Relaxed structures from a DFT study of these cases:
- MoCl5 adsorbed on a full inhibitor layer of (dimethylamino)trimethylsilane (bound by SiMe3(NMe2) → SiC4H12N* + CH3*; 0.9 per nm²) on bare amorphous Al2O3
- the reaction MoCl5 → MoCl4* + Cl* at a full inhibitor layer of (dimethylamino)trimethylsilane (bound by SiMe3(NMe2) → SiC4H12N* + CH3*; 0.9 per nm²) on bare amorphous Al2O3
- the reaction [C4H12NSi]* + MoCl5 → Cl* + [C4H12NSi]MoCl4* at a full inhibitor layer of (dimethylamino)trimethylsilane (bound by SiMe3(NMe2) → SiC4H12N* + CH3*; 0.9 per nm²) on bare amorphous Al2O3

They can include metastable forms and reference structures, such as a clean host or a free molecule. Learned potentials proposed many of the starting structures, and made any amorphous part.

A slab (Al36C5Cl5H21MoNO57Si, net moment 1 μB), relaxed in r2SCAN+rVV10 with the first 52 atoms held:
127
Lattice="10.3634 0 0 -0.0736 10.699 0 0 0 27.5" pbc="T T F"
H 0.559 4.656 6
H 9.607 0.713 6.199
H 5.632 10.403 6.731
O 0.467 5.129 6.829
O 9.748 10.666 6.761
H 9.216 6.821 7.071
O 5.081 10.394 7.52
H 5.85 3.325 7.611
H 1.074 0.032 7.696
O 8.667 6.339 7.703
O 9.895 2.857 7.856
O 7.309 9.059 7.923
O 7.394 1.112 8.008
O 5.21 2.731 8.013
O 2.407 3.369 8.13
Al 9.449 4.684 8.081
Al 1.776 5.05 8.104
O 2.843 6.349 8.106
Al 8.641 10.293 8.097
O 1.708 0.529 8.281
Al 1.059 2.227 8.485
Al 5.694 1.061 8.626
O 7.882 4.029 8.639
O 9.609 8.793 8.656
Al 8.473 2.212 8.85
Al 5.698 9.097 8.78
Al 8.071 7.672 8.858
O 3.776 9.044 9.201
Al 3.864 3.176 9.336
O 0.419 4.942 9.326
O 9.387 0.712 9.424
Al 3.141 7.388 9.432
O 4.031 1.361 9.509
O 6.329 7.542 9.528
Al 2.936 10.63 9.5
O 5.972 10.427 9.972
Al 6.879 4.149 10.114
O 0.801 2.328 10.245
O 5.134 4.168 10.174
Al 10.305 8.272 10.16
O 1.593 7.613 10.329
O 9.011 7.104 10.36
O 7.605 2.534 10.503
O 2.728 4.054 10.619
Al 0.226 0.58 10.739
O 4.096 6.629 10.674
Al 0.954 4.024 10.781
O 1.936 10.629 10.955
O 7.274 5.504 11.122
Al 5.875 6.843 11.183
O 9.971 9.604 11.252
Al 4.009 4.947 11.604
Al 5.879 10.133 11.693
Al 8.953 5.999 11.767
Al 8.119 1.894 12.019
O 10.124 4.56 12.014
Al 1.887 7.225 12.063
O 9.81 1.389 12.183
O 6.267 8.402 12.151
O 7.278 0.375 12.433
O 0.16 7.336 12.5
O 2.449 5.652 12.608
O 5.207 5.947 12.645
O 4.504 3.475 12.695
Al 2.47 10.407 12.66
O 4.38 10.506 12.658
Al 10.09 8.984 12.91
O 2.635 8.556 13.006
O 7.521 2.923 13.257
O 2.287 1.421 13.359
O 8.547 5.832 13.502
O 0.789 10.227 13.552
Al 0.414 1.276 13.691
Al 5.924 3.237 13.781
Al 6.904 8.333 13.813
O 8.553 9.003 13.773
Al 3.451 2.623 13.85
Al 9.802 4.472 13.888
Al 7.879 10.644 14.039
Al 4.907 0.067 14.399
O 0.187 2.893 14.395
Al 2.33 5.37 14.353
Al 5.073 6.027 14.36
O 4.986 1.814 14.5
O 6.354 9.89 14.57
O 9.102 0.94 14.8
O 0.645 5.507 14.826
O 6.442 7.046 14.844
Al 2.728 8.333 14.801
O 3.016 3.925 14.863
O 6.032 4.624 14.904
O 3.499 6.682 14.893
Al 7.618 5.569 14.986
O 3.569 9.877 15.328
O 8.663 4.169 15.392
O 1.171 8.079 15.478
Al 9.268 2.526 15.649
Al 0.15 6.805 15.874
O 8.704 6.723 16.102
Cl 3.088 1.968 17.007
Cl 5.796 0.297 17.297
H 10.149 4.403 17.281
Cl 1.175 10.197 17.384
Mo 3.439 10.451 17.403
C 9.372 2.052 17.549
H 8.998 1.033 17.688
Cl 3.961 8.17 17.68
H 1.434 4.793 17.802
Si 8.654 6.788 17.766
H 0.04 2.054 17.919
H 7.604 4.552 17.915
N 0.071 6.421 17.873
H 8.956 9.233 17.898
C 0.374 4.967 18
H 7.271 8.741 18.068
H 8.793 2.698 18.213
H 6.509 5.849 18.426
C 8.297 8.491 18.356
C 7.543 5.493 18.464
H 1.897 6.972 18.776
C 0.832 7.146 18.914
H 0.648 8.214 18.854
H 0.137 4.612 19.005
H 8.369 8.591 19.441
H 7.774 5.288 19.513
Cl 3.534 10.684 19.682
H 0.543 6.781 19.904

A slab (Al36C5Cl5H21MoNO57Si, net moment 1 μB), relaxed in r2SCAN+rVV10 with the first 52 atoms held:
127
Lattice="10.3634 0 0 -0.0736 10.699 0 0 0 27.5" pbc="T T F"
H 0.559 4.656 6
H 9.607 0.713 6.199
H 5.632 10.403 6.731
O 0.467 5.129 6.829
O 9.748 10.666 6.761
H 9.216 6.821 7.071
O 5.081 10.394 7.52
H 5.85 3.325 7.611
H 1.074 0.032 7.696
O 8.667 6.339 7.703
O 9.895 2.857 7.856
O 7.309 9.059 7.923
O 7.394 1.112 8.008
O 5.21 2.731 8.013
O 2.407 3.369 8.13
Al 9.449 4.684 8.081
Al 1.776 5.05 8.104
O 2.843 6.349 8.106
Al 8.641 10.293 8.097
O 1.708 0.529 8.281
Al 1.059 2.227 8.485
Al 5.694 1.061 8.626
O 7.882 4.029 8.639
O 9.609 8.793 8.656
Al 8.473 2.212 8.85
Al 5.698 9.097 8.78
Al 8.071 7.672 8.858
O 3.776 9.044 9.201
Al 3.864 3.176 9.336
O 0.419 4.942 9.326
O 9.387 0.712 9.424
Al 3.141 7.388 9.432
O 4.031 1.361 9.509
O 6.329 7.542 9.528
Al 2.936 10.63 9.5
O 5.972 10.427 9.972
Al 6.879 4.149 10.114
O 0.801 2.328 10.245
O 5.134 4.168 10.174
Al 10.305 8.272 10.16
O 1.593 7.613 10.329
O 9.011 7.104 10.36
O 7.605 2.534 10.503
O 2.728 4.054 10.619
Al 0.226 0.58 10.739
O 4.096 6.629 10.674
Al 0.954 4.024 10.781
O 1.936 10.629 10.955
O 7.274 5.504 11.122
Al 5.875 6.843 11.183
O 9.971 9.604 11.252
Al 4.009 4.947 11.604
Al 5.848 10.132 11.69
Al 8.961 6.017 11.753
Al 8.121 1.869 12.032
O 10.122 4.587 12.006
Al 1.903 7.225 12.056
O 6.228 8.402 12.142
O 9.805 1.39 12.158
O 7.266 0.356 12.401
O 0.178 7.332 12.488
O 2.458 5.645 12.601
O 5.206 5.938 12.642
O 4.558 3.442 12.698
Al 2.461 10.411 12.665
O 4.369 10.526 12.672
Al 10.099 8.973 12.907
O 2.653 8.549 12.998
O 2.26 1.44 13.361
O 7.571 2.72 13.506
O 8.532 5.904 13.467
O 0.805 10.218 13.526
Al 0.386 1.267 13.702
O 8.533 8.956 13.72
Al 3.45 2.613 13.838
Al 6.88 8.321 13.792
Al 5.918 3.2 13.858
Al 9.839 4.561 13.894
Al 7.883 10.593 13.993
O 0.037 2.906 14.322
Al 2.345 5.383 14.349
Al 4.891 0.053 14.428
Al 5.06 6.015 14.355
O 4.96 1.8 14.547
O 6.35 9.886 14.559
O 9.177 0.826 14.703
O 3.038 3.936 14.833
O 0.676 5.544 14.831
O 6.403 7.063 14.847
Al 2.71 8.335 14.797
O 6.054 4.634 14.893
O 3.497 6.687 14.888
Al 7.62 5.655 14.967
Al 8.831 2.54 15.269
O 3.514 9.888 15.316
O 8.694 4.322 15.351
O 1.147 8.104 15.46
Al 0.146 6.828 15.887
O 8.695 6.839 16.073
Cl 3.037 1.982 17.002
C 8.258 2.074 17.102
H 10.052 4.374 17.208
H 8.259 1.001 17.305
Cl 0.959 10.322 17.279
Cl 5.612 0.121 17.358
H 7.262 2.451 17.354
Mo 3.243 10.441 17.391
Si 8.614 6.815 17.737
Cl 3.638 8.133 17.671
H 8.947 2.523 17.828
H 1.321 4.699 17.822
H 7.635 4.544 17.918
N 0.017 6.373 17.857
C 0.259 4.903 17.97
H 8.956 9.248 18.006
H 6.429 5.827 18.123
H 7.268 8.768 18.18
C 7.456 5.526 18.356
C 8.297 8.487 18.429
H 0.73 8.14 18.801
H 1.795 6.739 18.934
C 0.757 7.062 18.941
H 10.327 4.545 18.96
H 7.517 5.434 19.443
H 8.392 8.515 19.516
Cl 3.255 10.644 19.674
H 0.321 6.807 19.912

A slab (Al36C5Cl5H21MoNO57Si, net moment 1 μB), relaxed in r2SCAN+rVV10 with the first 52 atoms held:
127
Lattice="10.3634 0 0 -0.0736 10.699 0 0 0 27.5" pbc="T T F"
H 0.559 4.656 6
H 9.607 0.713 6.199
H 5.632 10.403 6.731
O 0.467 5.129 6.829
O 9.748 10.666 6.761
H 9.216 6.821 7.071
O 5.081 10.394 7.52
H 5.85 3.325 7.611
H 1.074 0.032 7.696
O 8.667 6.339 7.703
O 9.895 2.857 7.856
O 7.309 9.059 7.923
O 7.394 1.112 8.008
O 5.21 2.731 8.013
O 2.407 3.369 8.13
Al 9.449 4.684 8.081
Al 1.776 5.05 8.104
O 2.843 6.349 8.106
Al 8.641 10.293 8.097
O 1.708 0.529 8.281
Al 1.059 2.227 8.485
Al 5.694 1.061 8.626
O 7.882 4.029 8.639
O 9.609 8.793 8.656
Al 8.473 2.212 8.85
Al 5.698 9.097 8.78
Al 8.071 7.672 8.858
O 3.776 9.044 9.201
Al 3.864 3.176 9.336
O 0.419 4.942 9.326
O 9.387 0.712 9.424
Al 3.141 7.388 9.432
O 4.031 1.361 9.509
O 6.329 7.542 9.528
Al 2.936 10.63 9.5
O 5.972 10.427 9.972
Al 6.879 4.149 10.114
O 0.801 2.328 10.245
O 5.134 4.168 10.174
Al 10.305 8.272 10.16
O 1.593 7.613 10.329
O 9.011 7.104 10.36
O 7.605 2.534 10.503
O 2.728 4.054 10.619
Al 0.226 0.58 10.739
O 4.096 6.629 10.674
Al 0.954 4.024 10.781
O 1.936 10.629 10.955
O 7.274 5.504 11.122
Al 5.875 6.843 11.183
O 9.971 9.604 11.252
Al 4.009 4.947 11.604
Al 5.867 10.125 11.688
Al 8.947 6.033 11.779
Al 8.135 1.847 12.014
O 10.153 4.656 12.014
Al 1.871 7.167 12.041
O 9.82 1.375 12.153
O 6.219 8.397 12.155
O 7.267 0.354 12.427
O 0.17 7.349 12.492
O 5.219 5.933 12.626
O 2.446 5.62 12.655
Al 2.473 10.398 12.66
O 4.381 10.513 12.655
O 4.508 3.488 12.787
Al 10.09 8.994 12.881
O 2.657 8.477 12.962
O 2.269 1.428 13.304
O 7.548 2.735 13.448
O 8.543 5.945 13.521
O 0.843 10.173 13.542
Al 0.432 1.29 13.709
O 8.526 8.965 13.658
Al 6.895 8.326 13.804
Al 3.39 2.615 13.895
Al 5.898 3.17 13.895
Al 9.901 4.683 13.95
Al 7.917 10.592 14.032
O 0.051 2.978 14.227
Al 5.146 5.978 14.335
Al 4.934 0.054 14.401
Al 2.315 5.368 14.422
O 9.241 0.864 14.636
O 4.907 1.795 14.579
O 6.387 9.897 14.597
Al 2.963 8.218 14.669
O 6.446 7.05 14.845
O 2.82 3.848 14.926
O 6.082 4.603 14.922
O 0.692 5.93 14.921
O 3.576 6.58 14.889
Al 8.697 2.555 15.047
Al 7.655 5.632 15.062
O 3.694 9.705 15.188
O 8.756 4.29 15.33
O 1.856 8.306 16.107
Al 0.064 7.096 16.182
H 7.09 0.918 16.387
O 8.584 6.496 16.406
Cl 1.621 0.837 16.459
C 7.536 1.908 16.534
Cl 9.611 9.093 16.495
H 6.733 2.565 16.876
H 0.206 4.291 16.908
Mo 2.757 9.651 17.137
H 8.207 1.748 17.391
H 1.782 4.837 17.515
Cl 4.633 0.309 17.589
C 0.714 4.781 17.737
N 0.173 6.162 17.944
Cl 4.15 7.88 17.922
H 8.376 3.735 18.025
Si 8.698 6.194 18.024
H 6.915 4.601 18.484
H 0.576 4.192 18.646
C 8.005 4.587 18.586
H 7.015 7.706 18.855
H 1.908 6.828 18.962
H 8.575 8.507 18.957
C 0.836 6.741 19.134
C 8.072 7.554 19.102
Cl 1.822 9.874 19.191
H 0.429 7.724 19.343
H 8.221 4.44 19.648
H 0.669 6.091 19.999
H 8.124 7.27 20.156

A slab (Al36C5Cl5H21MoNO57Si, net moment 1 μB), relaxed in r2SCAN+rVV10 with the first 52 atoms held:
127
Lattice="10.3634 0 0 -0.0736 10.699 0 0 0 27.5" pbc="T T F"
H 0.559 4.656 6
H 9.607 0.713 6.199
H 5.632 10.403 6.731
O 0.467 5.129 6.829
O 9.748 10.666 6.761
H 9.216 6.821 7.071
O 5.081 10.394 7.52
H 5.85 3.325 7.611
H 1.074 0.032 7.696
O 8.667 6.339 7.703
O 9.895 2.857 7.856
O 7.309 9.059 7.923
O 7.394 1.112 8.008
O 5.21 2.731 8.013
O 2.407 3.369 8.13
Al 9.449 4.684 8.081
Al 1.776 5.05 8.104
O 2.843 6.349 8.106
Al 8.641 10.293 8.097
O 1.708 0.529 8.281
Al 1.059 2.227 8.485
Al 5.694 1.061 8.626
O 7.882 4.029 8.639
O 9.609 8.793 8.656
Al 8.473 2.212 8.85
Al 5.698 9.097 8.78
Al 8.071 7.672 8.858
O 3.776 9.044 9.201
Al 3.864 3.176 9.336
O 0.419 4.942 9.326
O 9.387 0.712 9.424
Al 3.141 7.388 9.432
O 4.031 1.361 9.509
O 6.329 7.542 9.528
Al 2.936 10.63 9.5
O 5.972 10.427 9.972
Al 6.879 4.149 10.114
O 0.801 2.328 10.245
O 5.134 4.168 10.174
Al 10.305 8.272 10.16
O 1.593 7.613 10.329
O 9.011 7.104 10.36
O 7.605 2.534 10.503
O 2.728 4.054 10.619
Al 0.226 0.58 10.739
O 4.096 6.629 10.674
Al 0.954 4.024 10.781
O 1.936 10.629 10.955
O 7.274 5.504 11.122
Al 5.875 6.843 11.183
O 9.971 9.604 11.252
Al 4.009 4.947 11.604
Al 5.833 10.155 11.684
Al 8.949 6.055 11.77
Al 8.127 1.889 12.037
O 10.095 4.593 11.959
Al 1.867 7.198 12.076
O 6.199 8.421 12.133
O 9.795 1.381 12.163
O 7.212 0.426 12.447
O 0.118 7.298 12.453
O 2.448 5.612 12.597
O 5.204 5.931 12.638
O 4.34 10.505 12.629
O 4.551 3.463 12.702
Al 2.438 10.364 12.703
Al 10.058 8.952 12.905
O 2.562 8.481 13.104
O 2.236 1.42 13.365
O 7.628 2.837 13.509
O 8.525 5.854 13.516
O 0.763 10.201 13.523
Al 0.371 1.245 13.722
O 8.472 8.974 13.67
Al 3.454 2.573 13.823
Al 9.871 4.542 13.77
Al 6.818 8.37 13.792
Al 5.917 3.209 13.851
Al 7.864 10.607 14.024
O 10.328 2.908 14.271
Al 2.379 5.301 14.342
Al 5.051 6.01 14.346
Al 4.872 0.053 14.387
O 4.993 1.793 14.471
O 6.335 9.918 14.591
O 9.16 0.846 14.726
O 0.717 5.458 14.751
O 6.372 7.074 14.796
O 3.028 3.847 14.868
O 6.067 4.63 14.911
O 3.476 6.615 14.899
Al 2.77 8.299 14.946
Al 7.552 5.683 15.029
Al 8.735 2.586 15.164
O 3.538 9.882 15.188
O 8.887 4.49 15.484
Cl 0.443 8.108 15.574
Al 10.009 5.93 16.039
O 8.361 6.686 16.41
H 7.024 1.282 16.637
C 7.665 2.162 16.752
O 2.826 8.294 16.852
H 7.025 2.958 17.14
Cl 1.292 0.211 17.206
Cl 4.328 1.267 17.357
Mo 3.32 9.836 17.51
H 8.364 1.878 17.552
Cl 5.558 9.04 17.779
H 9.199 3.909 17.992
N 10.175 5.806 17.968
H 0.602 3.839 18.13
Si 8.568 6.773 18.061
H 9.654 8.997 18.078
H 1.089 7.473 18.326
C 10.071 4.389 18.429
H 1.895 5.9 18.351
H 7.059 4.862 18.54
C 0.986 6.437 18.63
C 8.932 8.455 18.693
H 8.005 9.032 18.717
H 6.348 6.44 18.927
C 7.265 5.845 18.968
H 9.988 4.359 19.517
H 0.87 6.389 19.715
H 9.324 8.408 19.712
Cl 2.916 9.6 19.747
H 7.525 5.713 20.021

A slab (Al36C5H21NO57Si), relaxed in r2SCAN+rVV10 with the first 52 atoms held:
121
Lattice="10.3634 0 0 -0.0736 10.699 0 0 0 27.5" pbc="T T F"
H 0.559 4.656 6
H 9.607 0.713 6.199
H 5.632 10.403 6.731
O 0.467 5.129 6.829
O 9.748 10.666 6.761
H 9.216 6.821 7.071
O 5.081 10.394 7.52
H 5.85 3.325 7.611
H 1.074 0.032 7.696
O 8.667 6.339 7.703
O 9.895 2.857 7.856
O 7.309 9.059 7.923
O 7.394 1.112 8.008
O 5.21 2.731 8.013
O 2.407 3.369 8.13
Al 9.449 4.684 8.081
Al 1.776 5.05 8.104
O 2.843 6.349 8.106
Al 8.641 10.293 8.097
O 1.708 0.529 8.281
Al 1.059 2.227 8.485
Al 5.694 1.061 8.626
O 7.882 4.029 8.639
O 9.609 8.793 8.656
Al 8.473 2.212 8.85
Al 5.698 9.097 8.78
Al 8.071 7.672 8.858
O 3.776 9.044 9.201
Al 3.864 3.176 9.336
O 0.419 4.942 9.326
O 9.387 0.712 9.424
Al 3.141 7.388 9.432
O 4.031 1.361 9.509
O 6.329 7.542 9.528
Al 2.936 10.63 9.5
O 5.972 10.427 9.972
Al 6.879 4.149 10.114
O 0.801 2.328 10.245
O 5.134 4.168 10.174
Al 10.305 8.272 10.16
O 1.593 7.613 10.329
O 9.011 7.104 10.36
O 7.605 2.534 10.503
O 2.728 4.054 10.619
Al 0.226 0.58 10.739
O 4.096 6.629 10.674
Al 0.954 4.024 10.781
O 1.936 10.629 10.955
O 7.274 5.504 11.122
Al 5.875 6.843 11.183
O 9.971 9.604 11.252
Al 4.009 4.947 11.604
Al 5.855 10.138 11.682
Al 8.961 6.023 11.757
Al 8.115 1.865 12.026
O 10.124 4.598 11.999
Al 1.885 7.194 12.05
O 9.793 1.382 12.162
O 6.231 8.409 12.156
O 7.273 0.357 12.418
O 0.158 7.321 12.493
O 2.473 5.625 12.615
O 5.212 5.947 12.643
O 4.381 10.56 12.609
O 4.528 3.465 12.75
Al 2.472 10.392 12.682
Al 10.099 8.977 12.897
O 2.618 8.517 12.952
O 2.236 1.442 13.354
O 7.553 2.733 13.502
O 8.533 5.89 13.477
O 0.796 10.215 13.528
Al 0.38 1.269 13.705
O 8.541 8.96 13.733
Al 6.873 8.358 13.811
Al 3.423 2.594 13.869
Al 5.886 3.192 13.902
Al 9.85 4.575 13.891
Al 7.903 10.604 14.015
O 10.336 2.913 14.292
Al 4.873 0.025 14.387
Al 2.378 5.345 14.363
Al 5.079 6.05 14.352
O 4.931 1.787 14.578
O 6.377 9.924 14.604
O 9.194 0.836 14.742
O 0.698 5.575 14.779
Al 2.731 8.365 14.762
O 2.949 3.86 14.915
O 6.051 4.652 14.904
O 3.502 6.665 14.92
O 6.427 7.079 14.861
Al 7.629 5.665 14.982
Al 8.672 2.564 15.14
O 3.596 9.79 15.143
O 8.716 4.349 15.395
O 1.205 8.174 15.554
Al 0.174 6.879 15.784
O 8.737 6.878 16.091
H 7.137 1.065 16.727
C 7.57 2.071 16.73
H 6.758 2.773 16.943
H 10.106 4.409 17.28
H 8.24 2.096 17.604
H 1.451 4.715 17.609
N 0.206 6.425 17.748
Si 8.818 6.912 17.747
H 9.288 9.323 17.805
C 0.433 4.963 17.917
H 7.807 4.684 18.073
H 7.613 8.971 18.213
H 2.186 6.896 18.274
H 6.663 5.987 18.416
H 1.07 8.258 18.354
C 8.644 8.641 18.367
C 7.703 5.67 18.531
C 1.174 7.194 18.555
H 0.293 4.673 18.962
H 8.874 8.74 19.429
H 7.898 5.579 19.602
H 1.033 7 19.623

A slab (Al36C5H21NO57Si), relaxed in r2SCAN+rVV10 with the first 52 atoms held:
121
Lattice="10.3634 0 0 -0.0736 10.699 0 0 0 27.5" pbc="T T F"
H 0.559 4.656 6
H 9.607 0.713 6.199
H 5.632 10.403 6.731
O 0.467 5.129 6.829
O 9.748 10.666 6.761
H 9.216 6.821 7.071
O 5.081 10.394 7.52
H 5.85 3.325 7.611
H 1.074 0.032 7.696
O 8.667 6.339 7.703
O 9.895 2.857 7.856
O 7.309 9.059 7.923
O 7.394 1.112 8.008
O 5.21 2.731 8.013
O 2.407 3.369 8.13
Al 9.449 4.684 8.081
Al 1.776 5.05 8.104
O 2.843 6.349 8.106
Al 8.641 10.293 8.097
O 1.708 0.529 8.281
Al 1.059 2.227 8.485
Al 5.694 1.061 8.626
O 7.882 4.029 8.639
O 9.609 8.793 8.656
Al 8.473 2.212 8.85
Al 5.698 9.097 8.78
Al 8.071 7.672 8.858
O 3.776 9.044 9.201
Al 3.864 3.176 9.336
O 0.419 4.942 9.326
O 9.387 0.712 9.424
Al 3.141 7.388 9.432
O 4.031 1.361 9.509
O 6.329 7.542 9.528
Al 2.936 10.63 9.5
O 5.972 10.427 9.972
Al 6.879 4.149 10.114
O 0.801 2.328 10.245
O 5.134 4.168 10.174
Al 10.305 8.272 10.16
O 1.593 7.613 10.329
O 9.011 7.104 10.36
O 7.605 2.534 10.503
O 2.728 4.054 10.619
Al 0.226 0.58 10.739
O 4.096 6.629 10.674
Al 0.954 4.024 10.781
O 1.936 10.629 10.955
O 7.274 5.504 11.122
Al 5.875 6.843 11.183
O 9.971 9.604 11.252
Al 4.009 4.947 11.604
Al 5.855 10.137 11.682
Al 8.962 6.024 11.757
Al 8.115 1.863 12.024
O 10.125 4.598 12
Al 1.885 7.193 12.05
O 9.793 1.381 12.161
O 6.234 8.409 12.155
O 7.273 0.357 12.418
O 0.157 7.32 12.493
O 2.473 5.624 12.616
O 5.212 5.947 12.644
O 4.38 10.56 12.608
O 4.527 3.464 12.75
Al 2.47 10.391 12.683
Al 10.098 8.977 12.896
O 2.618 8.515 12.955
O 2.235 1.441 13.354
O 7.552 2.733 13.501
O 8.533 5.892 13.476
O 0.795 10.212 13.53
Al 0.379 1.268 13.706
O 8.541 8.959 13.734
Al 6.872 8.358 13.811
Al 3.422 2.592 13.869
Al 5.885 3.191 13.902
Al 9.852 4.576 13.891
Al 7.904 10.604 14.015
O 10.334 2.913 14.291
Al 4.873 0.023 14.387
Al 2.379 5.344 14.364
Al 5.081 6.049 14.353
O 4.93 1.785 14.579
O 6.377 9.923 14.604
O 9.195 0.835 14.741
O 0.699 5.578 14.781
Al 2.732 8.363 14.765
O 2.947 3.857 14.914
O 6.052 4.652 14.905
O 3.504 6.663 14.924
O 6.428 7.079 14.861
Al 7.633 5.666 14.981
Al 8.668 2.564 15.135
O 3.599 9.788 15.145
O 8.719 4.349 15.394
O 1.209 8.171 15.563
Al 0.177 6.877 15.794
O 8.737 6.872 16.092
H 7.109 1.066 16.696
C 7.547 2.071 16.711
H 6.735 2.773 16.92
H 10.183 4.383 17.259
H 8.205 2.084 17.594
H 1.512 4.745 17.616
Si 8.803 6.848 17.749
N 0.205 6.409 17.751
C 0.482 4.954 17.911
H 9.194 9.275 17.926
H 7.882 4.576 18.027
H 6.658 5.821 18.29
H 2.165 6.962 18.284
H 7.526 8.843 18.275
H 0.987 8.267 18.391
C 8.565 8.543 18.438
C 7.705 5.556 18.473
C 1.141 7.205 18.572
H 0.337 4.649 18.951
H 8.766 8.597 19.51
H 7.834 5.481 19.555
H 1.011 6.984 19.635

A slab (Al36C5Cl5H21MoNO57Si, net moment 1 μB), relaxed in r2SCAN+rVV10 with the first 52 atoms held:
127
Lattice="10.3634 0 0 -0.0736 10.699 0 0 0 27.5" pbc="T T F"
H 0.559 4.656 6
H 9.607 0.713 6.199
H 5.632 10.403 6.731
O 0.467 5.129 6.829
O 9.748 10.666 6.761
H 9.216 6.821 7.071
O 5.081 10.394 7.52
H 5.85 3.325 7.611
H 1.074 0.032 7.696
O 8.667 6.339 7.703
O 9.895 2.857 7.856
O 7.309 9.059 7.923
O 7.394 1.112 8.008
O 5.21 2.731 8.013
O 2.407 3.369 8.13
Al 9.449 4.684 8.081
Al 1.776 5.05 8.104
O 2.843 6.349 8.106
Al 8.641 10.293 8.097
O 1.708 0.529 8.281
Al 1.059 2.227 8.485
Al 5.694 1.061 8.626
O 7.882 4.029 8.639
O 9.609 8.793 8.656
Al 8.473 2.212 8.85
Al 5.698 9.097 8.78
Al 8.071 7.672 8.858
O 3.776 9.044 9.201
Al 3.864 3.176 9.336
O 0.419 4.942 9.326
O 9.387 0.712 9.424
Al 3.141 7.388 9.432
O 4.031 1.361 9.509
O 6.329 7.542 9.528
Al 2.936 10.63 9.5
O 5.972 10.427 9.972
Al 6.879 4.149 10.114
O 0.801 2.328 10.245
O 5.134 4.168 10.174
Al 10.305 8.272 10.16
O 1.593 7.613 10.329
O 9.011 7.104 10.36
O 7.605 2.534 10.503
O 2.728 4.054 10.619
Al 0.226 0.58 10.739
O 4.096 6.629 10.674
Al 0.954 4.024 10.781
O 1.936 10.629 10.955
O 7.274 5.504 11.122
Al 5.875 6.843 11.183
O 9.971 9.604 11.252
Al 4.009 4.947 11.604
Al 5.857 10.137 11.68
Al 8.97 6.035 11.765
Al 8.118 1.862 12.02
O 10.122 4.599 12.001
Al 1.879 7.185 12.043
O 9.793 1.382 12.162
O 6.239 8.407 12.151
O 7.273 0.357 12.419
O 0.145 7.31 12.465
O 2.472 5.626 12.624
O 5.213 5.953 12.646
O 4.383 10.557 12.603
O 4.537 3.455 12.73
Al 2.473 10.396 12.675
O 2.613 8.521 12.924
Al 10.118 8.966 12.909
O 2.241 1.451 13.344
O 7.562 2.732 13.5
O 8.539 5.9 13.499
O 0.799 10.228 13.52
Al 0.39 1.275 13.698
O 8.55 8.96 13.739
Al 6.89 8.348 13.797
Al 3.426 2.602 13.859
Al 5.887 3.178 13.88
Al 9.865 4.584 13.892
Al 7.907 10.602 14.012
O 10.339 2.915 14.278
Al 4.865 0.017 14.381
Al 2.368 5.361 14.381
Al 5.082 6.049 14.353
O 4.933 1.78 14.566
O 6.375 9.912 14.596
Al 2.715 8.359 14.73
O 9.19 0.84 14.75
O 0.681 5.582 14.789
O 2.973 3.878 14.895
O 6.052 4.638 14.878
O 3.512 6.684 14.915
O 6.469 7.067 14.863
Al 7.623 5.623 14.986
Al 8.69 2.572 15.12
O 3.577 9.784 15.127
O 8.727 4.345 15.408
O 1.116 8.147 15.368
Al 0.181 6.841 15.89
O 8.806 6.849 16.353
H 7.078 1.099 16.669
C 7.558 2.079 16.717
H 6.922 9.268 16.877
H 6.8 2.829 16.953
H 5.563 6.642 17.189
H 6.478 5.129 17.295
H 8.279 2.045 17.546
Cl 1.301 6.08 17.749
C 6.37 6.131 17.716
Si 7.895 7.211 17.698
C 7.291 8.95 17.856
Cl 0.158 9.155 17.852
H 9.233 4.885 18.12
H 7.995 9.697 18.213
H 6.425 8.945 18.525
H 6.017 5.993 18.74
C 8.906 5.209 19.107
N 8.862 6.707 19.19
H 7.91 4.805 19.294
Mo 0.668 7.717 19.512
Cl 2.856 8.32 19.705
H 9.585 4.808 19.854
H 7.089 6.582 20.378
C 8.071 7.061 20.405
H 7.946 8.138 20.474
Cl 0.904 6.026 21.035
Cl 0.001 9.219 21.113
H 8.595 6.71 21.293
